Relaxed structures from a DFT study of interstitial Si at the C core of the basal 90° Shockley partial in SiC (P63mc)

They can include metastable forms and reference structures, such as a clean host or a free molecule. Learned potentials proposed many of the starting structures, and made any amorphous part.

The defect in the perfect supercell (C448Si449, charge +2), relaxed in r2SCAN:
897
Lattice="18.6574 -20.1532 -1.5388 18.6574 20.1532 1.5388 0 0 12.3107" pbc="T T T"
Si 17.769 -17.597 0
C 17.769 -15.725 0
Si 15.986 -15.094 0
Si 21.333 -15.093 0
C 15.992 -13.217 0
C 21.325 -13.216 0
Si 14.211 -12.585 0
Si 19.548 -12.582 0
Si 24.879 -12.592 0
C 14.215 -10.696 0
C 19.546 -10.694 0
C 24.876 -10.7 0
Si 10.66 -10.075 0
Si 15.991 -10.069 0
Si 21.324 -10.07 0
Si 26.653 -10.078 0
C 10.661 -8.188 0
C 15.992 -8.185 0
C 21.323 -8.185 0
C 26.653 -8.189 0
Si 7.111 -7.562 0
Si 12.438 -7.555 0
Si 17.769 -7.552 0
Si 23.099 -7.555 0
Si 28.428 -7.561 0
C 7.11 -5.665 -0.001
C 12.438 -5.662 0
C 17.769 -5.661 0
C 23.099 -5.662 0
C 28.429 -5.665 0
Si 31.976 -5.054 -0.003
Si 5.338 -5.048 -0.001
Si 10.663 -5.04 0
Si 15.992 -5.037 0
Si 21.322 -5.037 0
Si 26.65 -5.041 0
C 5.334 -3.153 -0.001
C 10.662 -3.151 0
C 15.992 -3.15 0
C 21.322 -3.15 0
C 26.652 -3.152 0
C 31.972 -3.155 -0.007
Si 3.564 -2.532 -0.004
Si 8.889 -2.521 0
Si 14.216 -2.519 0
Si 19.545 -2.519 0
Si 24.872 -2.52 0
Si 30.192 -2.525 -0.004
C 3.543 -0.627 0.002
C 8.884 -0.626 0.001
C 14.215 -0.626 0
C 19.546 -0.626 0
C 24.875 -0.626 0
C 30.195 -0.627 -0.004
C 35.547 -0.598 0.015
Si 5.342 0.001 0.001
Si 10.665 -0.002 0
Si 15.992 -0.003 0
Si 21.322 -0.003 0
Si 26.647 -0.001 -0.001
Si 20.465 -17.594 1.547
C 15.1 -15.72 1.543
C 20.44 -15.719 1.539
Si 18.661 -15.093 1.542
C 13.325 -13.219 1.539
C 18.658 -13.216 1.539
C 23.989 -13.223 1.539
Si 16.88 -12.582 1.54
Si 22.216 -12.585 1.54
C 11.549 -10.698 1.539
C 16.88 -10.694 1.539
C 22.212 -10.696 1.539
Si 13.325 -10.071 1.539
Si 18.658 -10.068 1.539
Si 23.99 -10.073 1.539
C 7.997 -8.19 1.539
C 13.326 -8.186 1.539
C 18.657 -8.184 1.539
C 23.988 -8.187 1.539
C 29.317 -8.192 1.539
Si 9.774 -7.558 1.539
Si 15.103 -7.553 1.539
Si 20.434 -7.553 1.539
Si 25.764 -7.558 1.539
C 9.774 -5.663 1.539
C 15.103 -5.661 1.539
C 20.434 -5.661 1.539
C 25.764 -5.663 1.539
C 31.094 -5.668 1.539
Si 8 -5.042 1.539
Si 13.327 -5.038 1.539
Si 18.657 -5.036 1.539
Si 23.986 -5.039 1.539
Si 29.314 -5.045 1.539
C 7.997 -3.152 1.539
C 13.327 -3.15 1.539
C 23.987 -3.151 1.539
C 29.315 -3.152 1.539
C 18.657 -3.15 1.539
Si 32.839 -2.552 1.539
Si 6.226 -2.524 1.539
Si 11.552 -2.52 1.539
Si 16.881 -2.519 1.539
Si 22.209 -2.519 1.539
Si 27.534 -2.522 1.539
C 0.869 -0.598 1.539
C 6.218 -0.626 1.539
C 11.55 -0.626 1.539
C 16.88 -0.626 1.539
C 22.211 -0.626 1.539
C 27.538 -0.626 1.539
C 32.825 -0.634 1.539
Si 2.71 0.03 1.539
Si 8.002 -0.001 1.539
Si 13.328 -0.003 1.539
Si 18.657 -0.003 1.539
Si 23.985 -0.002 1.539
Si 29.306 0.001 1.539
Si 34.473 0.132 1.539
C 2.666 1.904 1.539
C 7.996 1.887 1.539
C 13.326 1.885 1.539
C 18.657 1.885 1.539
C 23.988 1.886 1.539
C 29.317 1.888 1.539
C 34.634 1.945 1.539
Si 4.46 2.533 1.539
Si 9.777 2.518 1.539
Si 15.104 2.515 1.539
Si 20.434 2.515 1.539
Si 25.761 2.518 1.539
Si 31.083 2.529 1.539
C 4.445 4.421 1.539
C 9.772 4.412 1.539
C 15.103 4.409 1.539
C 20.434 4.41 1.539
C 25.765 4.412 1.539
C 31.095 4.419 1.539
Si 8 5.039 1.539
Si 13.327 5.032 1.539
Si 18.657 5.03 1.539
Si 23.986 5.034 1.539
Si 29.312 5.043 1.539
C 7.996 6.926 1.539
C 13.325 6.921 1.539
C 18.657 6.919 1.539
C 23.989 6.922 1.539
C 29.318 6.928 1.539
Si 16.88 7.546 1.539
Si 22.212 7.549 1.538
Si 11.549 7.552 1.539
Si 27.539 7.558 1.539
C 11.547 9.447 1.539
C 16.88 9.442 1.538
C 22.213 9.444 1.538
C 27.542 9.452 1.539
Si 13.324 10.064 1.539
Si 18.658 10.059 1.538
Si 23.99 10.068 1.538
C 13.322 11.954 1.538
C 18.659 11.951 1.537
C 23.991 11.958 1.538
Si 15.098 12.569 1.534
Si 20.442 12.57 1.538
C 15.096 14.466 1.529
C 20.446 14.466 1.538
Si 18.668 15.051 1.522
C 18.688 16.936 1.488
Si 16.874 17.493 1.529
C 18.666 -18.207 1.551
Si 18.746 -20.02 1.686
Si 17.762 -17.592 3.103
C 17.767 -15.718 3.082
Si 15.987 -15.092 3.083
Si 21.332 -15.099 3.083
C 15.991 -13.215 3.079
C 21.324 -13.218 3.079
Si 14.211 -12.585 3.079
Si 19.549 -12.583 3.079
Si 24.88 -12.592 3.078
C 14.214 -10.696 3.078
C 19.546 -10.695 3.078
C 24.876 -10.7 3.078
Si 10.66 -10.075 3.078
Si 15.991 -10.069 3.078
Si 21.324 -10.07 3.078
Si 26.654 -10.078 3.078
C 10.661 -8.188 3.078
C 15.992 -8.185 3.078
C 21.323 -8.185 3.078
C 26.653 -8.189 3.078
Si 7.111 -7.562 3.078
Si 12.438 -7.555 3.078
Si 17.769 -7.552 3.078
Si 23.1 -7.555 3.078
Si 28.428 -7.561 3.078
C 7.11 -5.665 3.078
C 12.438 -5.662 3.078
C 17.769 -5.661 3.078
C 23.099 -5.662 3.078
C 28.429 -5.665 3.078
Si 31.976 -5.054 3.081
Si 5.338 -5.048 3.079
Si 10.663 -5.04 3.078
Si 15.992 -5.037 3.078
Si 21.322 -5.037 3.078
Si 26.65 -5.041 3.078
C 5.334 -3.153 3.078
C 10.662 -3.151 3.078
C 15.992 -3.15 3.078
C 21.322 -3.15 3.078
C 26.652 -3.152 3.078
C 31.972 -3.155 3.084
Si 3.564 -2.532 3.082
Si 8.889 -2.521 3.078
Si 14.216 -2.519 3.078
Si 19.545 -2.519 3.078
Si 24.872 -2.52 3.078
Si 30.192 -2.525 3.082
C 3.543 -0.627 3.075
C 8.884 -0.626 3.077
C 14.215 -0.626 3.078
C 19.546 -0.626 3.078
C 24.875 -0.626 3.078
C 30.195 -0.627 3.081
C 35.548 -0.598 3.062
Si 5.342 0.001 3.077
Si 10.665 -0.002 3.078
Si 15.992 -0.003 3.078
Si 21.322 -0.003 3.078
Si 26.647 -0.001 3.078
Si 31.95 0.006 3.093
C 5.331 1.889 3.078
C 10.661 1.886 3.078
C 15.992 1.885 3.078
C 21.323 1.886 3.078
C 26.652 1.887 3.078
C 31.98 1.892 3.079
Si 7.116 2.521 3.078
Si 12.44 2.516 3.078
Si 17.769 2.515 3.078
Si 23.098 2.516 3.078
Si 28.423 2.521 3.079
Si 33.736 2.559 3.097
C 7.108 4.414 3.078
C 12.437 4.41 3.078
C 17.769 4.409 3.078
C 23.1 4.41 3.078
C 28.43 4.414 3.078
Si 5.338 5.046 3.079
Si 10.663 5.035 3.078
Si 15.992 5.03 3.078
Si 21.322 5.032 3.078
Si 26.65 5.037 3.078
Si 31.973 5.053 3.079
C 10.66 6.923 3.078
C 15.991 6.919 3.078
C 21.323 6.92 3.078
C 26.654 6.925 3.078
Si 14.214 7.548 3.078
Si 19.546 7.546 3.078
Si 8.886 7.556 3.078
Si 24.875 7.553 3.078
Si 30.202 7.564 3.078
C 14.213 9.444 3.078
C 19.547 9.442 3.078
C 24.877 9.448 3.078
C 8.883 9.451 3.078
Si 10.66 10.071 3.078
Si 15.991 10.059 3.078
Si 21.326 10.059 3.078
Si 26.653 10.074 3.078
C 21.328 11.949 3.078
C 15.989 11.951 3.078
Si 12.435 12.585 3.078
Si 17.769 12.569 3.078
Si 23.106 12.58 3.078
C 17.768 14.471 3.078
C 23.109 14.478 3.078
Si 15.971 15.051 3.078
Si 21.338 15.077 3.078
C 15.93 16.936 3.078
C 21.344 16.979 3.078
Si 19.561 17.493 3.078
Si 17.768 18.953 3.078
Si 18.66 -20.145 4.641
C 18.659 -18.259 4.618
Si 20.442 -17.621 4.621
C 15.102 -15.731 4.618
C 20.435 -15.732 4.616
Si 18.662 -15.096 4.621
C 13.326 -13.223 4.617
C 18.659 -13.217 4.618
C 23.989 -13.224 4.617
Si 16.881 -12.582 4.618
Si 22.215 -12.587 4.618
C 11.55 -10.699 4.617
C 16.881 -10.694 4.617
C 22.212 -10.697 4.617
Si 13.325 -10.072 4.617
Si 18.658 -10.068 4.617
Si 23.989 -10.074 4.617
C 7.997 -8.19 4.617
C 13.326 -8.186 4.617
C 18.657 -8.184 4.617
C 23.988 -8.187 4.617
C 29.317 -8.192 4.617
Si 9.774 -7.558 4.617
Si 15.103 -7.553 4.617
Si 20.434 -7.553 4.617
Si 25.764 -7.558 4.617
C 9.774 -5.663 4.617
C 15.104 -5.661 4.617
C 20.434 -5.661 4.616
C 25.764 -5.663 4.617
C 31.092 -5.669 4.618
Si 8 -5.042 4.617
Si 13.327 -5.038 4.617
Si 18.657 -5.036 4.617
Si 23.986 -5.039 4.616
Si 29.312 -5.045 4.618
C 7.998 -3.152 4.617
C 13.327 -3.15 4.616
C 23.987 -3.151 4.617
C 29.313 -3.153 4.619
C 18.657 -3.15 4.617
Si 6.227 -2.524 4.618
Si 11.552 -2.52 4.617
Si 16.88 -2.519 4.617
Si 22.209 -2.519 4.616
Si 27.534 -2.522 4.618
Si 32.862 -2.533 4.619
C 6.217 -0.626 4.615
C 11.55 -0.626 4.616
C 16.88 -0.626 4.617
C 22.211 -0.626 4.617
C 27.538 -0.626 4.618
C 32.88 -0.627 4.608
Si 2.698 0.007 4.633
Si 8.002 -0.001 4.616
Si 13.328 -0.003 4.617
Si 18.657 -0.003 4.617
Si 23.985 -0.002 4.617
Si 29.306 0 4.621
C 2.67 1.893 4.619
C 7.996 1.887 4.617
C 13.326 1.885 4.617
C 18.657 1.885 4.617
C 23.988 1.886 4.617
C 29.316 1.888 4.617
C 34.65 1.904 4.616
Si 4.456 2.528 4.62
Si 9.777 2.518 4.617
Si 15.104 2.515 4.617
Si 20.433 2.515 4.617
Si 25.761 2.518 4.617
Si 31.083 2.527 4.621
C 4.444 4.418 4.617
C 9.773 4.412 4.617
C 15.103 4.409 4.617
C 20.434 4.41 4.617
C 25.765 4.412 4.617
C 31.094 4.418 4.617
Si 8 5.039 4.617
Si 13.327 5.032 4.617
Si 18.657 5.03 4.617
Si 23.986 5.034 4.617
Si 29.312 5.042 4.617
C 7.996 6.926 4.617
C 13.325 6.921 4.617
C 18.657 6.919 4.617
C 23.989 6.922 4.617
C 29.318 6.928 4.617
Si 16.88 7.546 4.617
Si 22.211 7.549 4.617
Si 11.549 7.552 4.617
Si 27.539 7.558 4.617
C 11.547 9.447 4.617
C 16.88 9.442 4.617
C 22.213 9.444 4.618
C 27.542 9.451 4.617
Si 13.324 10.064 4.617
Si 18.658 10.059 4.617
Si 23.99 10.068 4.617
C 13.322 11.954 4.617
C 18.659 11.951 4.618
C 23.991 11.958 4.618
Si 15.098 12.569 4.621
Si 20.442 12.57 4.617
C 15.096 14.466 4.626
C 20.447 14.466 4.617
Si 18.668 15.051 4.633
Si 16.874 17.493 4.626
C 0.913 -0.633 4.654
Si 34.626 0.03 4.651
C 18.688 16.936 4.667
C 35.543 -0.627 6.147
Si 17.767 -17.618 6.155
C 17.769 -15.731 6.155
Si 15.991 -15.1 6.155
Si 21.329 -15.105 6.155
C 15.992 -13.219 6.155
C 21.324 -13.221 6.155
Si 14.213 -12.587 6.155
Si 19.549 -12.583 6.155
Si 24.88 -12.592 6.155
C 14.215 -10.697 6.155
C 19.547 -10.694 6.155
C 24.876 -10.7 6.155
Si 10.66 -10.075 6.155
Si 15.991 -10.069 6.155
Si 21.324 -10.07 6.155
Si 26.653 -10.078 6.155
C 10.662 -8.188 6.155
C 15.992 -8.185 6.155
C 21.323 -8.185 6.155
C 26.652 -8.19 6.155
Si 7.11 -7.562 6.156
Si 12.438 -7.555 6.155
Si 17.769 -7.552 6.155
Si 23.099 -7.555 6.155
Si 28.427 -7.562 6.156
C 7.11 -5.665 6.156
C 12.439 -5.662 6.155
C 17.769 -5.66 6.155
C 23.099 -5.662 6.155
C 28.428 -5.665 6.156
Si 5.337 -5.046 6.157
Si 10.664 -5.04 6.155
Si 15.992 -5.037 6.155
Si 21.322 -5.037 6.155
Si 26.649 -5.041 6.156
Si 31.978 -5.05 6.157
C 5.337 -3.154 6.157
C 10.663 -3.151 6.155
C 15.992 -3.15 6.155
C 21.322 -3.15 6.155
C 26.651 -3.152 6.156
C 31.981 -3.154 6.156
Si 3.569 -2.526 6.16
Si 8.89 -2.521 6.155
Si 14.216 -2.519 6.155
Si 19.545 -2.519 6.155
Si 24.872 -2.52 6.156
Si 30.2 -2.524 6.156
C 3.565 -0.627 6.161
C 8.885 -0.626 6.154
C 14.215 -0.626 6.155
C 19.545 -0.626 6.155
C 24.875 -0.626 6.156
C 30.209 -0.626 6.154
Si 5.345 0.001 6.159
Si 10.665 -0.002 6.155
Si 15.992 -0.003 6.155
Si 21.321 -0.003 6.155
Si 26.648 -0.001 6.157
Si 31.977 0.001 6.159
C 5.334 1.888 6.156
C 10.662 1.886 6.155
C 15.992 1.885 6.155
C 21.322 1.885 6.155
C 26.652 1.887 6.156
C 31.984 1.889 6.155
Si 7.115 2.521 6.156
Si 12.44 2.516 6.155
Si 17.769 2.515 6.155
Si 23.098 2.516 6.155
Si 28.423 2.521 6.157
Si 33.75 2.535 6.164
C 7.109 4.414 6.156
C 12.438 4.41 6.155
C 17.769 4.409 6.155
C 23.1 4.411 6.155
C 28.43 4.414 6.156
Si 5.337 5.044 6.157
Si 10.663 5.035 6.155
Si 15.992 5.03 6.155
Si 21.322 5.032 6.155
Si 26.65 5.037 6.156
Si 31.978 5.047 6.157
C 10.661 6.923 6.155
C 15.991 6.92 6.156
C 21.323 6.92 6.156
C 26.654 6.925 6.155
Si 14.214 7.548 6.156
Si 19.546 7.547 6.156
Si 8.886 7.557 6.155
Si 24.876 7.553 6.156
Si 30.204 7.562 6.156
C 14.213 9.444 6.156
C 19.547 9.443 6.156
C 24.878 9.448 6.156
C 8.883 9.451 6.155
Si 10.66 10.071 6.155
Si 15.991 10.058 6.157
Si 21.325 10.063 6.157
Si 26.654 10.074 6.156
C 15.99 11.948 6.159
C 21.326 11.954 6.158
Si 12.434 12.586 6.156
Si 17.766 12.568 6.16
Si 23.104 12.586 6.156
C 17.763 14.465 6.164
C 23.104 14.485 6.156
Si 15.985 15.076 6.165
Si 21.331 15.098 6.157
C 15.981 16.978 6.172
C 21.335 16.998 6.16
Si 19.564 17.601 6.178
Si 18.66 -20.145 7.669
C 18.659 -18.259 7.692
Si 20.442 -17.621 7.69
C 15.102 -15.731 7.693
C 20.435 -15.732 7.694
Si 18.662 -15.096 7.689
C 13.326 -13.223 7.694
C 18.659 -13.217 7.693
C 23.989 -13.224 7.694
Si 16.881 -12.582 7.693
Si 22.215 -12.587 7.693
C 11.55 -10.699 7.694
C 16.881 -10.694 7.694
C 22.212 -10.697 7.694
Si 13.325 -10.072 7.694
Si 18.658 -10.068 7.694
Si 23.989 -10.073 7.694
C 7.997 -8.19 7.694
C 13.327 -8.186 7.694
C 18.657 -8.184 7.694
C 23.988 -8.187 7.694
C 29.317 -8.192 7.694
Si 9.774 -7.558 7.694
Si 15.103 -7.553 7.694
Si 20.434 -7.553 7.694
Si 25.764 -7.558 7.694
C 9.775 -5.664 7.694
C 15.104 -5.661 7.694
C 20.434 -5.661 7.694
C 25.763 -5.664 7.694
C 31.092 -5.667 7.694
Si 8.001 -5.042 7.694
Si 13.328 -5.038 7.694
Si 18.657 -5.036 7.694
Si 23.986 -5.039 7.694
Si 29.313 -5.044 7.694
C 8 -3.152 7.694
C 13.327 -3.15 7.694
C 23.986 -3.151 7.694
C 29.316 -3.152 7.694
C 18.657 -3.15 7.694
Si 6.23 -2.523 7.694
Si 11.552 -2.52 7.694
Si 16.88 -2.519 7.694
Si 22.209 -2.519 7.694
Si 27.536 -2.521 7.694
Si 32.868 -2.528 7.694
C 0.894 -0.627 7.694
C 6.226 -0.626 7.694
C 11.549 -0.626 7.694
C 16.88 -0.626 7.694
C 22.21 -0.626 7.694
C 27.543 -0.626 7.694
C 32.875 -0.627 7.694
Si 2.677 0.003 7.694
Si 8.005 -0.001 7.694
Si 13.328 -0.003 7.694
Si 18.657 -0.003 7.694
Si 23.985 -0.002 7.694
Si 29.315 -0.001 7.694
Si 34.641 0.003 7.694
C 2.668 1.89 7.694
C 7.998 1.887 7.694
C 13.326 1.885 7.694
C 18.657 1.885 7.694
C 23.987 1.886 7.694
C 29.318 1.887 7.694
C 34.651 1.891 7.694
Si 4.451 2.525 7.694
Si 9.778 2.518 7.694
Si 15.104 2.515 7.694
Si 20.433 2.515 7.694
Si 25.761 2.518 7.694
Si 31.087 2.524 7.694
C 4.443 4.416 7.694
C 9.773 4.412 7.694
C 15.103 4.409 7.694
C 20.434 4.409 7.694
C 25.765 4.412 7.694
C 31.095 4.416 7.694
Si 8 5.039 7.694
Si 13.327 5.032 7.694
Si 18.657 5.03 7.694
Si 23.986 5.034 7.694
Si 29.314 5.041 7.694
C 7.996 6.926 7.694
C 13.325 6.921 7.694
C 18.658 6.919 7.694
C 23.989 6.923 7.694
C 29.319 6.927 7.694
Si 16.881 7.546 7.695
Si 22.211 7.55 7.695
Si 11.55 7.552 7.694
Si 27.54 7.557 7.694
C 11.548 9.448 7.694
C 16.881 9.442 7.695
C 22.213 9.445 7.695
C 27.542 9.451 7.694
Si 13.325 10.066 7.694
Si 18.659 10.06 7.695
Si 23.99 10.07 7.695
C 13.324 11.957 7.695
C 18.659 11.952 7.696
C 23.99 11.96 7.695
Si 15.1 12.577 7.697
Si 20.436 12.582 7.695
C 15.098 14.476 7.7
C 20.435 14.484 7.694
Si 18.658 15.096 7.697
C 18.657 16.997 7.702
Si 16.881 17.619 7.698
Si 17.762 -17.592 9.207
C 17.767 -15.718 9.229
Si 15.987 -15.092 9.227
Si 21.332 -15.099 9.228
C 15.991 -13.215 9.232
C 21.324 -13.218 9.232
Si 14.211 -12.585 9.232
Si 19.549 -12.583 9.231
Si 24.88 -12.592 9.232
C 14.214 -10.696 9.233
C 19.546 -10.695 9.233
C 24.876 -10.7 9.233
Si 10.66 -10.075 9.233
Si 15.991 -10.069 9.233
Si 21.324 -10.07 9.232
Si 26.653 -10.078 9.233
C 10.662 -8.188 9.233
C 15.992 -8.185 9.233
C 21.323 -8.185 9.233
C 26.652 -8.19 9.233
Si 7.11 -7.562 9.233
Si 12.438 -7.555 9.233
Si 17.769 -7.552 9.233
Si 23.099 -7.555 9.233
Si 28.427 -7.562 9.233
C 7.11 -5.665 9.233
C 12.439 -5.662 9.233
C 17.769 -5.66 9.233
C 23.099 -5.662 9.233
C 28.428 -5.665 9.232
Si 5.337 -5.046 9.232
Si 10.664 -5.04 9.233
Si 15.992 -5.037 9.233
Si 21.322 -5.037 9.233
Si 26.649 -5.041 9.233
Si 31.978 -5.05 9.231
C 5.337 -3.154 9.231
C 10.663 -3.151 9.233
C 15.992 -3.15 9.233
C 21.322 -3.15 9.233
C 26.651 -3.152 9.232
C 31.981 -3.154 9.232
Si 3.569 -2.526 9.228
Si 8.89 -2.521 9.233
Si 14.216 -2.519 9.233
Si 19.545 -2.519 9.233
Si 24.872 -2.52 9.232
Si 30.2 -2.524 9.232
C 3.565 -0.627 9.227
C 8.885 -0.626 9.234
C 14.215 -0.626 9.233
C 19.545 -0.626 9.233
C 24.875 -0.626 9.232
C 30.209 -0.626 9.234
C 35.543 -0.627 9.241
Si 5.345 0.001 9.23
Si 10.665 -0.002 9.234
Si 15.992 -0.003 9.233
Si 21.321 -0.003 9.233
Si 26.648 -0.001 9.232
Si 31.977 0.001 9.229
C 5.334 1.888 9.232
C 10.662 1.886 9.233
C 15.992 1.885 9.233
C 21.322 1.885 9.233
C 26.652 1.887 9.232
C 31.984 1.889 9.233
Si 7.115 2.521 9.232
Si 12.44 2.516 9.233
Si 17.769 2.515 9.233
Si 23.098 2.516 9.233
Si 28.423 2.521 9.232
Si 33.75 2.535 9.224
C 7.109 4.414 9.233
C 12.438 4.41 9.233
C 17.769 4.409 9.233
C 23.1 4.41 9.233
C 28.43 4.414 9.233
Si 5.337 5.044 9.232
Si 10.663 5.035 9.233
Si 15.992 5.03 9.233
Si 21.322 5.031 9.233
Si 26.65 5.037 9.233
Si 31.978 5.047 9.232
C 10.661 6.923 9.233
C 15.991 6.919 9.233
C 21.323 6.92 9.233
C 26.654 6.925 9.233
Si 14.215 7.549 9.233
Si 19.547 7.547 9.233
Si 8.886 7.557 9.233
Si 24.876 7.554 9.233
Si 30.204 7.562 9.233
C 14.214 9.445 9.233
C 19.548 9.443 9.233
C 24.878 9.449 9.233
C 8.883 9.451 9.233
Si 10.66 10.071 9.233
Si 15.992 10.061 9.233
Si 21.324 10.066 9.233
Si 26.654 10.074 9.233
C 15.992 11.953 9.233
C 21.324 11.958 9.233
Si 12.434 12.587 9.233
Si 17.768 12.579 9.233
Si 23.102 12.588 9.233
C 17.768 14.481 9.233
C 23.101 14.486 9.233
Si 15.99 15.099 9.233
Si 21.327 15.104 9.233
C 15.991 16.998 9.233
C 21.326 17 9.233
Si 19.552 17.624 9.233
Si 18.746 -20.02 10.624
C 0.913 -0.633 10.735
Si 34.626 0.03 10.737
C 18.666 -18.207 10.759
Si 20.465 -17.593 10.764
C 15.1 -15.72 10.768
C 20.44 -15.719 10.771
Si 18.661 -15.093 10.768
C 13.325 -13.219 10.772
C 18.658 -13.216 10.772
C 23.989 -13.223 10.771
Si 16.88 -12.582 10.771
Si 22.216 -12.585 10.771
C 11.549 -10.698 10.772
C 16.88 -10.694 10.772
C 22.212 -10.696 10.771
Si 13.325 -10.071 10.772
Si 18.658 -10.068 10.772
Si 23.989 -10.073 10.772
C 7.997 -8.19 10.772
C 13.326 -8.186 10.772
C 18.657 -8.184 10.772
C 23.988 -8.187 10.772
C 29.316 -8.192 10.772
Si 9.774 -7.558 10.772
Si 15.103 -7.553 10.772
Si 20.434 -7.553 10.772
Si 25.764 -7.558 10.772
C 9.774 -5.663 10.772
C 15.104 -5.661 10.772
C 20.434 -5.661 10.772
C 25.764 -5.663 10.772
C 31.092 -5.669 10.77
Si 8 -5.042 10.771
Si 13.327 -5.038 10.772
Si 18.657 -5.036 10.772
Si 23.986 -5.039 10.772
Si 29.312 -5.045 10.771
C 7.998 -3.152 10.772
C 13.327 -3.151 10.772
C 23.987 -3.151 10.772
C 29.313 -3.153 10.769
C 18.657 -3.15 10.772
Si 6.227 -2.524 10.771
Si 11.552 -2.52 10.772
Si 16.88 -2.519 10.772
Si 22.209 -2.519 10.772
Si 27.534 -2.522 10.77
Si 32.862 -2.533 10.769
C 6.217 -0.626 10.773
C 11.55 -0.626 10.772
C 16.88 -0.626 10.772
C 22.211 -0.626 10.772
C 27.538 -0.626 10.77
C 32.88 -0.627 10.78
Si 2.698 0.007 10.756
Si 8.002 -0.001 10.773
Si 13.328 -0.003 10.772
Si 18.657 -0.003 10.772
Si 23.985 -0.002 10.771
Si 29.306 0 10.767
C 2.67 1.893 10.77
C 7.996 1.887 10.772
C 13.326 1.885 10.772
C 18.657 1.885 10.772
C 23.988 1.886 10.772
C 29.316 1.888 10.771
C 34.65 1.904 10.772
Si 4.456 2.528 10.768
Si 9.777 2.518 10.772
Si 15.104 2.515 10.772
Si 20.433 2.515 10.772
Si 25.761 2.518 10.771
Si 31.083 2.527 10.767
C 4.444 4.418 10.771
C 9.773 4.412 10.772
C 15.103 4.409 10.772
C 20.434 4.409 10.772
C 25.765 4.412 10.772
C 31.094 4.418 10.771
Si 8 5.039 10.771
Si 13.327 5.032 10.772
Si 18.657 5.03 10.772
Si 23.986 5.034 10.772
Si 29.312 5.042 10.771
C 7.996 6.926 10.772
C 13.325 6.921 10.772
C 18.658 6.919 10.772
C 23.989 6.923 10.772
C 29.318 6.928 10.772
Si 16.881 7.546 10.771
Si 22.211 7.55 10.771
Si 11.55 7.552 10.772
Si 27.539 7.558 10.772
C 11.548 9.448 10.772
C 16.881 9.442 10.771
C 22.213 9.446 10.771
C 27.542 9.451 10.772
Si 13.325 10.066 10.772
Si 18.659 10.06 10.771
Si 23.99 10.07 10.771
C 13.324 11.957 10.771
C 18.659 11.952 10.77
C 23.99 11.96 10.771
Si 15.1 12.577 10.769
Si 20.436 12.582 10.771
C 15.098 14.476 10.766
C 20.435 14.484 10.772
Si 18.658 15.096 10.769
C 18.657 16.997 10.764
Si 16.881 17.619 10.767
Si 31.95 0.006 12.295
C 5.331 1.889 12.31
C 10.661 1.886 12.311
C 15.992 1.885 12.311
C 21.323 1.885 12.311
C 26.652 1.887 12.31
C 31.98 1.892 12.309
Si 7.115 2.521 12.31
Si 12.44 2.516 12.311
Si 17.769 2.515 12.311
Si 23.098 2.516 12.311
Si 28.423 2.521 12.31
Si 33.736 2.559 12.291
C 7.108 4.414 12.31
C 12.437 4.41 12.311
C 17.769 4.409 12.311
C 23.1 4.41 12.311
C 28.43 4.414 12.31
Si 5.338 5.046 12.309
Si 10.663 5.035 12.311
Si 15.992 5.03 12.311
Si 21.322 5.032 12.31
Si 26.65 5.037 12.311
Si 31.973 5.053 12.309
C 10.66 6.923 12.311
C 15.991 6.92 12.311
C 21.323 6.92 12.31
C 26.654 6.925 12.311
Si 14.214 7.548 12.31
Si 19.546 7.547 12.31
Si 8.886 7.557 12.311
Si 24.875 7.553 12.31
Si 30.202 7.564 12.31
C 14.213 9.444 12.31
C 19.547 9.443 12.31
C 24.878 9.448 12.31
C 8.883 9.451 12.311
Si 10.66 10.071 12.31
Si 15.991 10.058 12.309
Si 21.325 10.063 12.309
Si 26.654 10.074 12.31
C 15.99 11.948 12.307
C 21.326 11.954 12.308
Si 12.434 12.586 12.31
Si 17.766 12.568 12.306
Si 23.104 12.586 12.31
C 17.763 14.465 12.302
C 23.104 14.485 12.31
Si 15.985 15.076 12.301
Si 21.331 15.098 12.309
C 15.981 16.978 12.294
C 21.335 16.998 12.306
Si 19.564 17.601 12.288
